Relaxed structures: P63/mmc Mg(0001) on Pm-3m HoTl(110)

12 cells of Mg(0001) on 5 of HoTl(110), with [1-210] along [1-1-2]; the film is strained by −1.0% and −3.0% in the plane and +1.0% along its normal. The learned potential PET-MAD placed the film on the substrate, for up to three pairs of terminations. DFT then relaxed up to 6 Å on each side of the interface, with the rest of the substrate held and the rest of the film rigid, and the same atoms of each slab alone.

The interface (Ho25Mg60Tl25), relaxed in r2SCAN+rVV10:
110
Lattice="-7.4621 5.2765 0 -3.7311 -10.553 0 0 0 38.4" pbc="T T F"
Tl -5.604 -7.91 7.127
Tl -9.335 -2.633 7.127
Tl -5.604 -2.633 7.127
Tl -1.873 -2.633 7.127
Tl -5.604 2.643 7.127
Ho -3.738 -10.546 7.232
Ho -7.469 -5.269 7.232
Ho -3.738 -5.269 7.232
Ho -7.469 0.007 7.232
Ho -3.738 0.007 7.232
Ho -7.464 -7.91 9.93
Ho -3.733 -7.91 9.93
Tl -9.331 -5.269 9.923
Tl -5.6 -5.269 9.923
Tl -1.869 -5.269 9.923
Ho -7.464 -2.634 9.93
Ho -3.733 -2.634 9.93
Tl -5.6 0.008 9.923
Tl -1.869 0.008 9.923
Ho -7.464 2.643 9.93
Tl -5.597 -7.915 12.596
Ho -7.462 -5.277 12.596
Ho -3.731 -5.277 12.596
Tl -9.328 -2.638 12.596
Tl -5.597 -2.638 12.596
Tl -1.865 -2.638 12.596
Ho -7.462 0 12.596
Ho -3.731 0 12.596
Ho 0 0 12.596
Tl -5.597 2.638 12.596
Ho -3.798 -2.668 15.247
Tl -9.314 -0.002 15.185
Tl -5.621 -0.024 15.206
Tl -1.868 -0.01 15.165
Ho -3.728 -7.917 15.291
Tl -9.256 -5.253 15.257
Tl -5.679 -5.32 15.254
Ho -7.401 2.642 15.259
Ho -7.461 -2.664 15.388
Ho -3.753 2.643 15.356
Tl -1.868 -2.643 17.732
Ho -3.776 -5.317 17.839
Ho -11.162 -5.259 17.852
Ho -3.731 -0.001 17.875
Tl -5.65 -7.98 18.02
Ho -7.493 -0.025 17.974
Tl -9.307 -2.61 18.085
Tl -5.524 -2.645 18.11
Tl -5.693 2.612 18.1
Ho -7.463 -5.304 18.227
Mg -1.945 -2.741 20.601
Mg -7.264 -2.323 20.628
Mg -1.683 0.334 20.634
Mg -4.048 2.175 20.621
Mg -5.029 -7.022 20.692
Mg -2.175 -5.775 20.684
Mg -4.8 -4.073 20.74
Mg -10.028 -3.687 20.719
Mg -4.502 -0.998 20.814
Mg -6.538 3.92 20.752
Mg -6.831 0.855 20.936
Mg -7.543 -5.344 21.255
Mg -4.348 -8.765 23.277
Mg -4.019 -5.679 23.327
Mg -3.689 -2.599 23.306
Mg -8.993 -2.174 23.295
Mg -0.922 -1.293 23.296
Mg -3.412 0.482 23.312
Mg -6.787 -7.029 23.44
Mg -6.204 -0.843 23.389
Mg -8.689 0.926 23.37
Mg -5.852 2.277 23.361
Mg -9.348 -5.225 23.491
Mg -6.467 -3.869 23.455
Mg -5.03 -7.118 25.933
Mg -2.232 -5.799 25.933
Mg -7.518 -5.359 25.933
Mg -4.72 -4.04 25.933
Mg -10.005 -3.6 25.933
Mg -1.921 -2.721 25.933
Mg -7.207 -2.281 25.933
Mg -4.409 -0.962 25.933
Mg -1.61 0.357 25.933
Mg -6.896 0.797 25.933
Mg -4.098 2.116 25.933
Mg -6.585 3.875 25.933
Mg -4.321 -8.756 28.552
Mg -6.808 -6.997 28.552
Mg -4.01 -5.678 28.552
Mg -9.295 -5.239 28.552
Mg -6.497 -3.919 28.552
Mg -3.699 -2.6 28.552
Mg -8.984 -2.161 28.552
Mg -0.9 -1.281 28.552
Mg -6.186 -0.841 28.552
Mg -3.388 0.478 28.552
Mg -8.674 0.917 28.552
Mg -5.875 2.237 28.552
Mg -5.03 -7.118 31.192
Mg -2.231 -5.798 31.192
Mg -7.517 -5.359 31.192
Mg -4.719 -4.04 31.192
Mg -10.004 -3.6 31.192
Mg -1.92 -2.72 31.192
Mg -7.206 -2.281 31.192
Mg -4.408 -0.962 31.192
Mg -1.61 0.357 31.192
Mg -6.895 0.797 31.192
Mg -4.097 2.116 31.192
Mg -6.584 3.875 31.192

The strained slab of P63/mmc Mg(0001) alone (Mg60), relaxed in r2SCAN+rVV10:
60
Lattice="-7.4621 5.2765 0 -3.7311 -10.553 0 0 0 24" pbc="T T F"
Mg -5.041 -7.111 6.744
Mg -2.243 -5.791 6.746
Mg -4.73 -4.03 6.745
Mg -10.016 -3.593 6.745
Mg -1.932 -2.713 6.749
Mg -7.218 -2.274 6.749
Mg -4.42 -0.954 6.744
Mg -1.621 0.364 6.749
Mg -6.907 0.804 6.743
Mg -4.109 2.124 6.748
Mg -6.596 3.881 6.746
Mg -7.528 -5.353 6.756
Mg -4.336 -8.753 9.388
Mg -6.824 -6.994 9.384
Mg -4.026 -5.675 9.385
Mg -9.311 -5.235 9.383
Mg -6.513 -3.917 9.386
Mg -3.715 -2.597 9.387
Mg -9.001 -2.157 9.387
Mg -0.916 -1.278 9.388
Mg -6.201 -0.838 9.386
Mg -3.403 0.48 9.387
Mg -8.689 0.92 9.385
Mg -5.891 2.239 9.386
Mg -5.041 -7.111 11.998
Mg -2.243 -5.792 11.998
Mg -7.528 -5.352 11.998
Mg -4.73 -4.033 11.998
Mg -10.016 -3.593 11.998
Mg -1.932 -2.714 11.998
Mg -7.218 -2.274 11.998
Mg -4.419 -0.955 11.998
Mg -1.621 0.364 11.998
Mg -6.907 0.804 11.998
Mg -4.108 2.123 11.998
Mg -6.596 3.882 11.998
Mg -4.331 -8.749 14.616
Mg -6.819 -6.99 14.616
Mg -4.02 -5.671 14.616
Mg -9.306 -5.232 14.616
Mg -6.508 -3.912 14.616
Mg -3.709 -2.593 14.616
Mg -8.995 -2.154 14.616
Mg -0.911 -1.274 14.616
Mg -6.197 -0.834 14.616
Mg -3.398 0.485 14.616
Mg -8.684 0.924 14.616
Mg -5.886 2.244 14.616
Mg -5.04 -7.111 17.257
Mg -2.242 -5.791 17.257
Mg -7.528 -5.352 17.257
Mg -4.729 -4.033 17.257
Mg -10.015 -3.593 17.257
Mg -1.931 -2.713 17.257
Mg -7.217 -2.274 17.257
Mg -4.418 -0.955 17.257
Mg -1.62 0.365 17.257
Mg -6.906 0.804 17.257
Mg -4.107 2.123 17.257
Mg -6.595 3.882 17.257
